Relaxed structures from a DFT study of an adlayer of atomic I on Al-terminated Al3Ta(110)

They can include metastable forms and reference structures, such as a clean host or a free molecule. Learned potentials proposed many of the starting structures, and made any amorphous part.

A slab (Al66I6Ta18), relaxed in rev-vdW-DF2 with the first 48 atoms held:
90
Lattice="10.8783 0 0 -2.7196 12.8247 0 0 0 25" pbc="T T F"
Al 1.36 2.138 6
Al 4.079 2.138 6
Al 6.799 2.138 6
Al 9.518 2.138 6
Al -1.36 6.412 6
Al 1.36 6.412 6
Al 4.079 6.412 6
Al 6.799 6.412 6
Al -1.36 10.687 6
Al 1.36 10.687 6
Al 4.079 10.687 6
Al 6.799 10.687 6
Al 0 0 7.36
Ta 2.72 0 7.36
Al 5.439 0 7.36
Ta 8.159 0 7.36
Ta 0 4.275 7.36
Al 2.72 4.275 7.36
Ta 5.439 4.275 7.36
Al 8.159 4.275 7.36
Al 0 8.55 7.36
Ta 2.72 8.55 7.36
Al 5.439 8.55 7.36
Ta 8.159 8.55 7.36
Al 1.36 2.138 8.72
Al 4.079 2.138 8.72
Al 6.799 2.138 8.72
Al 9.518 2.138 8.72
Al -1.36 6.412 8.72
Al 1.36 6.412 8.72
Al 4.079 6.412 8.72
Al 6.799 6.412 8.72
Al -1.36 10.687 8.72
Al 1.36 10.687 8.72
Al 4.079 10.687 8.72
Al 6.799 10.687 8.72
Ta 0 0 10.079
Al 2.72 0 10.079
Ta 5.439 0 10.079
Al 8.159 0 10.079
Al 0 4.275 10.079
Ta 2.72 4.275 10.079
Al 5.439 4.275 10.079
Ta 8.159 4.275 10.079
Ta 0 8.55 10.079
Al 2.72 8.55 10.079
Ta 5.439 8.55 10.079
Al 8.159 8.55 10.079
Al 1.359 2.131 11.421
Al 4.079 2.13 11.421
Al 6.798 2.131 11.421
Al 9.518 2.13 11.421
Al -1.358 6.407 11.422
Al 1.355 6.407 11.422
Al 4.081 6.407 11.422
Al 6.795 6.407 11.422
Al -1.356 10.692 11.422
Al 1.355 10.694 11.422
Al 4.083 10.692 11.422
Al 6.794 10.694 11.422
Ta -0.002 4.273 12.721
Ta 5.438 4.273 12.721
Ta 2.717 8.548 12.735
Ta 8.156 8.548 12.735
Ta 2.718 0.008 12.756
Ta 8.157 0.008 12.756
Al -0.002 0.015 12.958
Al 5.437 0.015 12.958
Al 2.718 4.283 12.985
Al 8.157 4.283 12.985
Al -0.003 8.548 13.072
Al 5.436 8.548 13.072
Al 1.373 2.143 14.134
Al 4.062 2.143 14.132
Al 6.812 2.143 14.134
Al 9.501 2.143 14.132
Al -1.347 6.39 14.13
Al 1.343 6.39 14.129
Al 4.092 6.39 14.13
Al 6.782 6.39 14.129
Al -1.345 10.708 14.124
Al 1.337 10.709 14.125
Al 4.094 10.708 14.124
Al 6.776 10.709 14.125
I -0.005 2.136 16.54
I 5.434 2.137 16.54
I 2.719 6.088 16.539
I 8.159 6.088 16.539
I 2.714 10.752 16.529
I 8.153 10.752 16.529

A slab (Al66I6Ta18), relaxed in rev-vdW-DF2 with the first 48 atoms held:
90
Lattice="10.8783 0 0 -2.7196 12.8247 0 0 0 25" pbc="T T F"
Al 1.36 2.138 6
Al 4.079 2.138 6
Al 6.799 2.138 6
Al 9.518 2.138 6
Al -1.36 6.412 6
Al 1.36 6.412 6
Al 4.079 6.412 6
Al 6.799 6.412 6
Al -1.36 10.687 6
Al 1.36 10.687 6
Al 4.079 10.687 6
Al 6.799 10.687 6
Al 0 0 7.36
Ta 2.72 0 7.36
Al 5.439 0 7.36
Ta 8.159 0 7.36
Ta 0 4.275 7.36
Al 2.72 4.275 7.36
Ta 5.439 4.275 7.36
Al 8.159 4.275 7.36
Al 0 8.55 7.36
Ta 2.72 8.55 7.36
Al 5.439 8.55 7.36
Ta 8.159 8.55 7.36
Al 1.36 2.138 8.72
Al 4.079 2.138 8.72
Al 6.799 2.138 8.72
Al 9.518 2.138 8.72
Al -1.36 6.412 8.72
Al 1.36 6.412 8.72
Al 4.079 6.412 8.72
Al 6.799 6.412 8.72
Al -1.36 10.687 8.72
Al 1.36 10.687 8.72
Al 4.079 10.687 8.72
Al 6.799 10.687 8.72
Ta 0 0 10.079
Al 2.72 0 10.079
Ta 5.439 0 10.079
Al 8.159 0 10.079
Al 0 4.275 10.079
Ta 2.72 4.275 10.079
Al 5.439 4.275 10.079
Ta 8.159 4.275 10.079
Ta 0 8.55 10.079
Al 2.72 8.55 10.079
Ta 5.439 8.55 10.079
Al 8.159 8.55 10.079
Al 1.359 2.131 11.421
Al 4.08 2.131 11.421
Al 6.799 2.131 11.421
Al 9.519 2.13 11.421
Al -1.358 6.407 11.423
Al 1.356 6.407 11.422
Al 4.082 6.407 11.422
Al 6.795 6.407 11.421
Al -1.356 10.693 11.422
Al 1.355 10.694 11.422
Al 4.083 10.692 11.422
Al 6.795 10.694 11.423
Ta -0.001 4.273 12.722
Ta 5.439 4.273 12.722
Ta 2.719 8.548 12.736
Ta 8.158 8.549 12.734
Ta 2.718 0.009 12.756
Ta 8.158 0.007 12.755
Al -0.001 0.015 12.958
Al 5.438 0.016 12.958
Al 2.719 4.283 12.986
Al 8.159 4.284 12.986
Al 0 8.548 13.072
Al 5.438 8.548 13.07
Al 1.375 2.143 14.134
Al 4.063 2.143 14.133
Al 6.815 2.141 14.133
Al 9.501 2.143 14.132
Al -1.345 6.391 14.131
Al 1.344 6.39 14.13
Al 4.095 6.39 14.13
Al 6.784 6.392 14.128
Al -1.343 10.707 14.125
Al 1.338 10.711 14.125
Al 4.096 10.709 14.125
Al 6.779 10.708 14.127
I -0.005 2.148 16.538
I 5.439 2.147 16.54
I 2.726 6.094 16.54
I 8.158 6.095 16.539
I 2.716 10.753 16.528
I 8.157 10.76 16.531

A slab (Al66I7Ta18), relaxed in rev-vdW-DF2 with the first 48 atoms held:
91
Lattice="10.8783 0 0 -2.7196 12.8247 0 0 0 25" pbc="T T F"
Al 1.36 2.138 6
Al 4.079 2.138 6
Al 6.799 2.138 6
Al 9.518 2.138 6
Al -1.36 6.412 6
Al 1.36 6.412 6
Al 4.079 6.412 6
Al 6.799 6.412 6
Al -1.36 10.687 6
Al 1.36 10.687 6
Al 4.079 10.687 6
Al 6.799 10.687 6
Al 0 0 7.36
Ta 2.72 0 7.36
Al 5.439 0 7.36
Ta 8.159 0 7.36
Ta 0 4.275 7.36
Al 2.72 4.275 7.36
Ta 5.439 4.275 7.36
Al 8.159 4.275 7.36
Al 0 8.55 7.36
Ta 2.72 8.55 7.36
Al 5.439 8.55 7.36
Ta 8.159 8.55 7.36
Al 1.36 2.138 8.72
Al 4.079 2.138 8.72
Al 6.799 2.138 8.72
Al 9.518 2.138 8.72
Al -1.36 6.412 8.72
Al 1.36 6.412 8.72
Al 4.079 6.412 8.72
Al 6.799 6.412 8.72
Al -1.36 10.687 8.72
Al 1.36 10.687 8.72
Al 4.079 10.687 8.72
Al 6.799 10.687 8.72
Ta 0 0 10.079
Al 2.72 0 10.079
Ta 5.439 0 10.079
Al 8.159 0 10.079
Al 0 4.275 10.079
Ta 2.72 4.275 10.079
Al 5.439 4.275 10.079
Ta 8.159 4.275 10.079
Ta 0 8.55 10.079
Al 2.72 8.55 10.079
Ta 5.439 8.55 10.079
Al 8.159 8.55 10.079
Al 1.361 2.129 11.418
Al 4.078 2.137 11.419
Al 6.806 2.136 11.425
Al 9.517 2.129 11.423
Al 1.368 6.4 11.417
Al 4.079 6.412 11.442
Al 6.791 6.425 11.418
Al -1.359 10.696 11.423
Al 1.352 10.688 11.425
Al 4.081 10.687 11.419
Al 6.798 10.696 11.418
Al -1.359 6.413 11.451
Ta 0.004 4.264 12.711
Ta 5.443 4.297 12.742
Ta 2.716 8.526 12.745
Ta 8.155 8.563 12.71
Ta 2.721 0.01 12.755
Ta 5.438 12.815 12.754
Al 0 0.001 12.953
Al 5.439 0.001 12.958
Al 2.726 4.282 12.973
Al 5.433 8.543 12.976
Al 8.168 4.302 13.071
Al -0.009 8.523 13.066
Al 1.373 2.145 14.128
Al 4.066 2.137 14.122
Al 6.824 2.121 14.126
Al 9.493 2.131 14.131
Al 1.329 6.381 14.127
Al 6.83 6.441 14.125
Al -1.336 10.692 14.133
Al 1.333 10.705 14.125
Al 4.094 10.691 14.121
Al 6.787 10.68 14.129
Al -1.36 6.414 14.235
Al 4.083 6.41 14.267
I -0.026 2.072 16.517
I 5.44 2.139 16.519
I 2.407 5.59 16.453
I 5.788 7.231 16.459
I 2.719 10.666 16.516
I 8.181 10.778 16.517
I -1.328 6.465 16.828

A slab (Al66I7Ta18), relaxed in rev-vdW-DF2 with the first 48 atoms held:
91
Lattice="10.8783 0 0 -2.7196 12.8247 0 0 0 25" pbc="T T F"
Al 1.36 2.138 6
Al 4.079 2.138 6
Al 6.799 2.138 6
Al 9.518 2.138 6
Al -1.36 6.412 6
Al 1.36 6.412 6
Al 4.079 6.412 6
Al 6.799 6.412 6
Al -1.36 10.687 6
Al 1.36 10.687 6
Al 4.079 10.687 6
Al 6.799 10.687 6
Al 0 0 7.36
Ta 2.72 0 7.36
Al 5.439 0 7.36
Ta 8.159 0 7.36
Ta 0 4.275 7.36
Al 2.72 4.275 7.36
Ta 5.439 4.275 7.36
Al 8.159 4.275 7.36
Al 0 8.55 7.36
Ta 2.72 8.55 7.36
Al 5.439 8.55 7.36
Ta 8.159 8.55 7.36
Al 1.36 2.138 8.72
Al 4.079 2.138 8.72
Al 6.799 2.138 8.72
Al 9.518 2.138 8.72
Al -1.36 6.412 8.72
Al 1.36 6.412 8.72
Al 4.079 6.412 8.72
Al 6.799 6.412 8.72
Al -1.36 10.687 8.72
Al 1.36 10.687 8.72
Al 4.079 10.687 8.72
Al 6.799 10.687 8.72
Ta 0 0 10.079
Al 2.72 0 10.079
Ta 5.439 0 10.079
Al 8.159 0 10.079
Al 0 4.275 10.079
Ta 2.72 4.275 10.079
Al 5.439 4.275 10.079
Ta 8.159 4.275 10.079
Ta 0 8.55 10.079
Al 2.72 8.55 10.079
Ta 5.439 8.55 10.079
Al 8.159 8.55 10.079
Al 1.36 2.131 11.422
Al 4.077 2.14 11.419
Al 6.802 2.143 11.418
Al 9.516 2.135 11.421
Al 1.361 6.422 11.414
Al 4.08 6.423 11.414
Al 6.805 6.42 11.429
Al 9.513 6.419 11.428
Al -1.355 10.682 11.446
Al 1.363 10.678 11.406
Al 4.077 10.679 11.403
Al 6.795 10.683 11.447
Ta 2.725 0.015 12.717
Ta 8.154 0.017 12.717
Ta 0 4.275 12.72
Ta 5.44 4.274 12.723
Ta 8.16 8.551 12.74
Al 5.439 0.039 12.934
Ta 2.72 8.539 12.866
Al -0.019 8.554 12.975
Al 5.46 8.551 12.975
Al 8.159 12.8 13.007
Al 2.717 4.244 13.05
Al 8.161 4.275 13.072
Al 1.229 10.815 14.041
Al 4.21 10.815 14.032
Al 1.372 2.11 14.131
Al 4.069 2.125 14.133
Al 6.815 2.132 14.132
Al 9.504 2.117 14.128
Al 1.345 6.349 14.113
Al 4.093 6.348 14.115
Al 6.824 6.429 14.131
Al 9.493 6.431 14.132
Al -1.398 10.67 14.211
Al 6.835 10.671 14.219
I 2.73 9.473 15.843
I 5.44 1.774 16.525
I 0.001 1.969 16.527
I 0.066 6.58 16.536
I 5.373 6.557 16.538
I -0.772 10.838 16.743
I 6.24 10.823 16.757

A slab (Al66I7Ta18), relaxed in rev-vdW-DF2 with the first 48 atoms held:
91
Lattice="10.8783 0 0 -2.7196 12.8247 0 0 0 25" pbc="T T F"
Al 1.36 2.138 6
Al 4.079 2.138 6
Al 6.799 2.138 6
Al 9.518 2.138 6
Al -1.36 6.412 6
Al 1.36 6.412 6
Al 4.079 6.412 6
Al 6.799 6.412 6
Al -1.36 10.687 6
Al 1.36 10.687 6
Al 4.079 10.687 6
Al 6.799 10.687 6
Al 0 0 7.36
Ta 2.72 0 7.36
Al 5.439 0 7.36
Ta 8.159 0 7.36
Ta 0 4.275 7.36
Al 2.72 4.275 7.36
Ta 5.439 4.275 7.36
Al 8.159 4.275 7.36
Al 0 8.55 7.36
Ta 2.72 8.55 7.36
Al 5.439 8.55 7.36
Ta 8.159 8.55 7.36
Al 1.36 2.138 8.72
Al 4.079 2.138 8.72
Al 6.799 2.138 8.72
Al 9.518 2.138 8.72
Al -1.36 6.412 8.72
Al 1.36 6.412 8.72
Al 4.079 6.412 8.72
Al 6.799 6.412 8.72
Al -1.36 10.687 8.72
Al 1.36 10.687 8.72
Al 4.079 10.687 8.72
Al 6.799 10.687 8.72
Ta 0 0 10.079
Al 2.72 0 10.079
Ta 5.439 0 10.079
Al 8.159 0 10.079
Al 0 4.275 10.079
Ta 2.72 4.275 10.079
Al 5.439 4.275 10.079
Ta 8.159 4.275 10.079
Ta 0 8.55 10.079
Al 2.72 8.55 10.079
Ta 5.439 8.55 10.079
Al 8.159 8.55 10.079
Al 1.355 2.137 11.43
Al 4.077 2.134 11.431
Al 6.8 2.134 11.43
Al 9.522 2.135 11.43
Al -1.356 6.407 11.405
Al 1.356 6.406 11.404
Al -1.358 10.689 11.418
Al 1.356 10.691 11.418
Al 4.084 10.681 11.423
Al 6.794 10.681 11.423
Al 4.07 6.409 11.451
Al 6.809 6.406 11.45
Ta 2.718 0.003 12.724
Ta 5.439 4.274 12.723
Ta 2.715 8.58 12.724
Ta 8.161 8.578 12.726
Ta 5.438 12.823 12.72
Ta -0.001 4.265 12.864
Al -0.001 8.605 12.936
Al 5.441 0.018 12.994
Al 2.745 4.285 13.028
Al 8.132 4.286 13.029
Al 5.438 8.536 13.023
Al 8.156 12.812 12.965
Al 1.486 6.55 14.026
Al 9.389 6.549 14.031
Al 1.387 2.057 14.143
Al 4.067 2.131 14.142
Al 6.809 2.132 14.143
Al 9.489 2.057 14.142
Al -1.373 10.702 14.137
Al 1.375 10.702 14.137
Al 4.067 10.69 14.139
Al 6.805 10.689 14.14
Al 4.111 6.4 14.223
Al 6.762 6.398 14.218
I 0.003 5.237 15.845
I -0.001 1.488 16.52
I 5.439 1.89 16.543
I 0.005 10.402 16.531
I 5.431 10.536 16.541
I 3.531 6.358 16.768
I 7.356 6.366 16.762

A slab (Al66I7Ta18), relaxed in rev-vdW-DF2 with the first 48 atoms held:
91
Lattice="10.8783 0 0 -2.7196 12.8247 0 0 0 25" pbc="T T F"
Al 1.36 2.138 6
Al 4.079 2.138 6
Al 6.799 2.138 6
Al 9.518 2.138 6
Al -1.36 6.412 6
Al 1.36 6.412 6
Al 4.079 6.412 6
Al 6.799 6.412 6
Al -1.36 10.687 6
Al 1.36 10.687 6
Al 4.079 10.687 6
Al 6.799 10.687 6
Al 0 0 7.36
Ta 2.72 0 7.36
Al 5.439 0 7.36
Ta 8.159 0 7.36
Ta 0 4.275 7.36
Al 2.72 4.275 7.36
Ta 5.439 4.275 7.36
Al 8.159 4.275 7.36
Al 0 8.55 7.36
Ta 2.72 8.55 7.36
Al 5.439 8.55 7.36
Ta 8.159 8.55 7.36
Al 1.36 2.138 8.72
Al 4.079 2.138 8.72
Al 6.799 2.138 8.72
Al 9.518 2.138 8.72
Al -1.36 6.412 8.72
Al 1.36 6.412 8.72
Al 4.079 6.412 8.72
Al 6.799 6.412 8.72
Al -1.36 10.687 8.72
Al 1.36 10.687 8.72
Al 4.079 10.687 8.72
Al 6.799 10.687 8.72
Ta 0 0 10.079
Al 2.72 0 10.079
Ta 5.439 0 10.079
Al 8.159 0 10.079
Al 0 4.275 10.079
Ta 2.72 4.275 10.079
Al 5.439 4.275 10.079
Ta 8.159 4.275 10.079
Ta 0 8.55 10.079
Al 2.72 8.55 10.079
Ta 5.439 8.55 10.079
Al 8.159 8.55 10.079
Al 1.359 2.136 11.418
Al 4.081 2.127 11.421
Al 6.796 2.129 11.427
Al 9.51 2.137 11.423
Al -1.356 6.421 11.413
Al 1.364 6.413 11.448
Al 4.065 6.403 11.426
Al -1.359 10.686 11.418
Al 1.362 10.681 11.421
Al 4.085 10.672 11.429
Al 6.797 10.68 11.427
Al 6.806 6.411 11.452
Ta 2.72 0.016 12.728
Ta 8.158 0 12.726
Ta -0.005 4.293 12.743
Ta 5.434 4.271 12.719
Ta 8.164 8.563 12.728
Ta 2.722 8.541 12.756
Al 0 0.014 12.992
Al 5.44 0.019 12.992
Al 2.713 4.283 12.988
Al 5.448 8.543 13.004
Al 0.003 8.569 12.95
Al 8.149 4.306 13.067
Al 1.377 2.14 14.128
Al 6.816 2.139 14.14
Al 9.495 2.127 14.128
Al 4.073 2.157 14.136
Al 4.105 6.402 14.143
Al 9.476 6.455 14.104
Al -1.385 10.682 14.119
Al 1.388 10.683 14.127
Al 4.067 10.692 14.142
Al 6.815 10.683 14.14
Al 6.803 6.435 14.239
Al 1.379 6.423 14.261
I 5.47 1.788 16.529
I 0.005 1.944 16.529
I 3.17 5.5 16.464
I -0.295 6.882 16.471
I 5.429 10.555 16.541
I 0.007 10.888 16.507
I 6.852 6.365 16.828

A slab (Al66I8Ta18), relaxed in rev-vdW-DF2 with the first 48 atoms held:
92
Lattice="10.8783 0 0 -2.7196 12.8247 0 0 0 25" pbc="T T F"
Al 1.36 2.138 6
Al 4.079 2.138 6
Al 6.799 2.138 6
Al 9.518 2.138 6
Al -1.36 6.412 6
Al 1.36 6.412 6
Al 4.079 6.412 6
Al 6.799 6.412 6
Al -1.36 10.687 6
Al 1.36 10.687 6
Al 4.079 10.687 6
Al 6.799 10.687 6
Al 0 0 7.36
Ta 2.72 0 7.36
Al 5.439 0 7.36
Ta 8.159 0 7.36
Ta 0 4.275 7.36
Al 2.72 4.275 7.36
Ta 5.439 4.275 7.36
Al 8.159 4.275 7.36
Al 0 8.55 7.36
Ta 2.72 8.55 7.36
Al 5.439 8.55 7.36
Ta 8.159 8.55 7.36
Al 1.36 2.138 8.72
Al 4.079 2.138 8.72
Al 6.799 2.138 8.72
Al 9.518 2.138 8.72
Al -1.36 6.412 8.72
Al 1.36 6.412 8.72
Al 4.079 6.412 8.72
Al 6.799 6.412 8.72
Al -1.36 10.687 8.72
Al 1.36 10.687 8.72
Al 4.079 10.687 8.72
Al 6.799 10.687 8.72
Ta 0 0 10.079
Al 2.72 0 10.079
Ta 5.439 0 10.079
Al 8.159 0 10.079
Al 0 4.275 10.079
Ta 2.72 4.275 10.079
Al 5.439 4.275 10.079
Ta 8.159 4.275 10.079
Ta 0 8.55 10.079
Al 2.72 8.55 10.079
Ta 5.439 8.55 10.079
Al 8.159 8.55 10.079
Al 1.366 2.139 11.419
Al 4.084 2.126 11.414
Al 6.801 2.129 11.42
Al 9.518 2.141 11.425
Al 1.35 6.417 11.428
Al 6.804 6.404 11.416
Al 9.51 6.408 11.446
Al -1.355 10.684 11.373
Al 1.365 10.694 11.396
Al 6.793 10.674 11.407
Al 4.078 6.415 11.457
Al 4.08 10.69 11.472
Ta 8.166 0.031 12.739
Ta 0.005 4.29 12.723
Ta 5.442 4.263 12.693
Ta 2.705 8.544 12.707
Ta 2.727 0.031 12.866
Al 8.162 4.256 12.941
Al -0.007 8.498 12.949
Ta 8.142 8.496 12.876
Al 5.465 0.014 12.987
Al -0.003 0.066 12.972
Al 2.731 4.334 13.044
Al 5.401 8.527 13.033
Al 1.475 10.566 13.998
Al -1.408 10.677 13.973
Al 6.692 10.802 14.019
Al 1.345 2.228 14.136
Al 4.095 2.23 14.126
Al 6.82 2.161 14.139
Al 9.509 2.171 14.142
Al 6.747 6.296 14.126
Al 1.393 6.43 14.142
Al 4.075 6.409 14.25
Al -1.326 6.301 14.264
Al 4.083 10.691 14.277
I 0.11 11.881 15.93
I 7.885 9.352 15.956
I 7.93 5.449 16.425
I 5.378 1.986 16.532
I 0.409 7.265 16.481
I 0.035 1.903 16.558
I 4.171 6.349 16.837
I 4.051 10.758 16.87

A slab (Al66I8Ta18), relaxed in rev-vdW-DF2 with the first 48 atoms held:
92
Lattice="10.8783 0 0 -2.7196 12.8247 0 0 0 25" pbc="T T F"
Al 1.36 2.138 6
Al 4.079 2.138 6
Al 6.799 2.138 6
Al 9.518 2.138 6
Al -1.36 6.412 6
Al 1.36 6.412 6
Al 4.079 6.412 6
Al 6.799 6.412 6
Al -1.36 10.687 6
Al 1.36 10.687 6
Al 4.079 10.687 6
Al 6.799 10.687 6
Al 0 0 7.36
Ta 2.72 0 7.36
Al 5.439 0 7.36
Ta 8.159 0 7.36
Ta 0 4.275 7.36
Al 2.72 4.275 7.36
Ta 5.439 4.275 7.36
Al 8.159 4.275 7.36
Al 0 8.55 7.36
Ta 2.72 8.55 7.36
Al 5.439 8.55 7.36
Ta 8.159 8.55 7.36
Al 1.36 2.138 8.72
Al 4.079 2.138 8.72
Al 6.799 2.138 8.72
Al 9.518 2.138 8.72
Al -1.36 6.412 8.72
Al 1.36 6.412 8.72
Al 4.079 6.412 8.72
Al 6.799 6.412 8.72
Al -1.36 10.687 8.72
Al 1.36 10.687 8.72
Al 4.079 10.687 8.72
Al 6.799 10.687 8.72
Ta 0 0 10.079
Al 2.72 0 10.079
Ta 5.439 0 10.079
Al 8.159 0 10.079
Al 0 4.275 10.079
Ta 2.72 4.275 10.079
Al 5.439 4.275 10.079
Ta 8.159 4.275 10.079
Ta 0 8.55 10.079
Al 2.72 8.55 10.079
Ta 5.439 8.55 10.079
Al 8.159 8.55 10.079
Al 4.069 2.149 11.425
Al 9.527 2.132 11.418
Al 1.36 6.4 11.41
Al 4.077 6.41 11.408
Al 9.513 6.394 11.41
Al -1.36 10.692 11.42
Al 1.365 10.692 11.42
Al 4.089 10.677 11.419
Al 6.803 10.68 11.419
Al 1.355 2.143 11.453
Al 6.797 2.143 11.462
Al 6.803 6.414 11.464
Ta 2.724 0.015 12.726
Ta 5.424 4.292 12.713
Ta 2.724 8.571 12.72
Ta 8.169 8.581 12.733
Ta 5.443 12.81 12.701
Ta -0.009 4.243 12.889
Al -2.715 12.797 12.946
Al 2.72 4.272 12.971
Al 8.122 4.266 13.016
Al 0.013 8.599 12.967
Al 5.447 8.551 12.993
Al 5.451 0.039 13.071
Al 9.428 6.538 14.026
Al 9.462 2.035 14.118
Al 4.126 2.166 14.117
Al 4.152 6.383 14.085
Al 1.409 6.499 14.097
Al -1.361 10.701 14.138
Al 1.375 10.713 14.133
Al 4.063 10.711 14.131
Al 6.811 10.693 14.138
Al 6.792 2.155 14.247
Al 1.388 2.033 14.27
Al 6.794 6.412 14.265
I -0.354 4.987 15.912
I 10.573 1.126 16.409
I 2.955 6.85 16.442
I 3.088 2.755 16.486
I 0.018 10.401 16.535
I 5.384 10.49 16.517
I 6.884 2.167 16.834
I 6.941 6.551 16.851

A slab (Al66I8Ta18), relaxed in rev-vdW-DF2 with the first 48 atoms held:
92
Lattice="10.8783 0 0 -2.7196 12.8247 0 0 0 25" pbc="T T F"
Al 1.36 2.138 6
Al 4.079 2.138 6
Al 6.799 2.138 6
Al 9.518 2.138 6
Al -1.36 6.412 6
Al 1.36 6.412 6
Al 4.079 6.412 6
Al 6.799 6.412 6
Al -1.36 10.687 6
Al 1.36 10.687 6
Al 4.079 10.687 6
Al 6.799 10.687 6
Al 0 0 7.36
Ta 2.72 0 7.36
Al 5.439 0 7.36
Ta 8.159 0 7.36
Ta 0 4.275 7.36
Al 2.72 4.275 7.36
Ta 5.439 4.275 7.36
Al 8.159 4.275 7.36
Al 0 8.55 7.36
Ta 2.72 8.55 7.36
Al 5.439 8.55 7.36
Ta 8.159 8.55 7.36
Al 1.36 2.138 8.72
Al 4.079 2.138 8.72
Al 6.799 2.138 8.72
Al 9.518 2.138 8.72
Al -1.36 6.412 8.72
Al 1.36 6.412 8.72
Al 4.079 6.412 8.72
Al 6.799 6.412 8.72
Al -1.36 10.687 8.72
Al 1.36 10.687 8.72
Al 4.079 10.687 8.72
Al 6.799 10.687 8.72
Ta 0 0 10.079
Al 2.72 0 10.079
Ta 5.439 0 10.079
Al 8.159 0 10.079
Al 0 4.275 10.079
Ta 2.72 4.275 10.079
Al 5.439 4.275 10.079
Ta 8.159 4.275 10.079
Ta 0 8.55 10.079
Al 2.72 8.55 10.079
Ta 5.439 8.55 10.079
Al 8.159 8.55 10.079
Al 1.368 2.146 11.42
Al 6.791 2.136 11.42
Al 1.365 6.411 11.412
Al 4.082 6.401 11.412
Al 6.804 6.393 11.407
Al -1.371 10.691 11.424
Al 1.353 10.683 11.415
Al 4.08 10.681 11.414
Al 6.796 10.689 11.424
Al 4.084 2.143 11.453
Al 9.521 2.141 11.459
Al 9.516 6.412 11.464
Ta 2.714 0.015 12.726
Ta 0.014 4.283 12.713
Ta 2.715 8.58 12.727
Ta 8.147 8.572 12.727
Ta 5.435 12.814 12.706
Ta 5.448 4.247 12.887
Al 2.711 12.808 12.948
Al 2.718 4.277 12.972
Al 8.195 4.262 13.013
Al -0.011 8.552 13.001
Al 5.427 8.594 12.96
Al 10.869 0.026 13.063
Al 6.894 6.537 14.02
Al 6.852 2.037 14.121
Al 1.318 2.166 14.115
Al 1.284 6.38 14.091
Al 4.011 6.504 14.104
Al -1.387 10.677 14.136
Al 1.36 10.707 14.129
Al 4.07 10.724 14.136
Al 6.807 10.699 14.142
Al 9.526 2.149 14.244
Al 4.058 2.04 14.267
Al -1.35 6.413 14.264
I 5.752 5.026 15.907
I 5.777 1.135 16.42
I 2.377 2.759 16.479
I 2.439 6.879 16.459
I 5.447 10.306 16.521
I 0.001 10.627 16.526
I 9.471 2.126 16.832
I 9.342 6.564 16.848

A slab (Al66I9Ta18), relaxed in rev-vdW-DF2 with the first 48 atoms held:
93
Lattice="10.8783 0 0 -2.7196 12.8247 0 0 0 25" pbc="T T F"
Al 1.36 2.138 6
Al 4.079 2.138 6
Al 6.799 2.138 6
Al 9.518 2.138 6
Al -1.36 6.412 6
Al 1.36 6.412 6
Al 4.079 6.412 6
Al 6.799 6.412 6
Al -1.36 10.687 6
Al 1.36 10.687 6
Al 4.079 10.687 6
Al 6.799 10.687 6
Al 0 0 7.36
Ta 2.72 0 7.36
Al 5.439 0 7.36
Ta 8.159 0 7.36
Ta 0 4.275 7.36
Al 2.72 4.275 7.36
Ta 5.439 4.275 7.36
Al 8.159 4.275 7.36
Al 0 8.55 7.36
Ta 2.72 8.55 7.36
Al 5.439 8.55 7.36
Ta 8.159 8.55 7.36
Al 1.36 2.138 8.72
Al 4.079 2.138 8.72
Al 6.799 2.138 8.72
Al 9.518 2.138 8.72
Al -1.36 6.412 8.72
Al 1.36 6.412 8.72
Al 4.079 6.412 8.72
Al 6.799 6.412 8.72
Al -1.36 10.687 8.72
Al 1.36 10.687 8.72
Al 4.079 10.687 8.72
Al 6.799 10.687 8.72
Ta 0 0 10.079
Al 2.72 0 10.079
Ta 5.439 0 10.079
Al 8.159 0 10.079
Al 0 4.275 10.079
Ta 2.72 4.275 10.079
Al 5.439 4.275 10.079
Ta 8.159 4.275 10.079
Ta 0 8.55 10.079
Al 2.72 8.55 10.079
Ta 5.439 8.55 10.079
Al 8.159 8.55 10.079
Al 1.372 2.145 11.431
Al 4.077 2.141 11.448
Al 6.791 2.128 11.416
Al 9.532 2.132 11.447
Al 1.347 6.418 11.447
Al 4.088 6.422 11.414
Al 6.801 6.409 11.448
Al 9.506 6.404 11.431
Al -1.36 10.687 11.383
Al 1.362 10.702 11.406
Al 6.797 10.672 11.406
Al 4.08 10.687 11.464
Ta 8.167 0.006 12.705
Ta 0.001 4.275 12.712
Ta 5.44 4.275 12.698
Ta 2.714 8.543 12.704
Ta 2.733 0.059 12.888
Ta 8.147 8.491 12.888
Al 5.466 0.018 12.996
Al -0.003 0.062 12.984
Al 8.161 4.228 12.964
Al 2.719 4.321 12.963
Al 0.005 8.487 12.985
Al 5.414 8.531 12.995
Al 1.457 10.571 14.024
Al -1.358 10.687 13.991
Al 6.703 10.803 14.023
Al 6.839 2.147 14.121
Al 4.04 6.401 14.118
Al 9.515 2.139 14.213
Al 1.314 2.252 14.176
Al -1.312 6.297 14.175
Al 1.365 6.411 14.215
Al 4.129 2.293 14.258
Al 6.752 6.256 14.261
Al 4.08 10.687 14.263
I 8.004 9.382 15.948
I 0.161 11.994 15.949
I 2.447 3.134 16.443
I 8.445 5.415 16.445
I 9.943 1.218 16.637
I 5.989 1.816 16.573
I 4.905 6.734 16.567
I 0.952 7.33 16.642
I 4.084 10.686 16.849
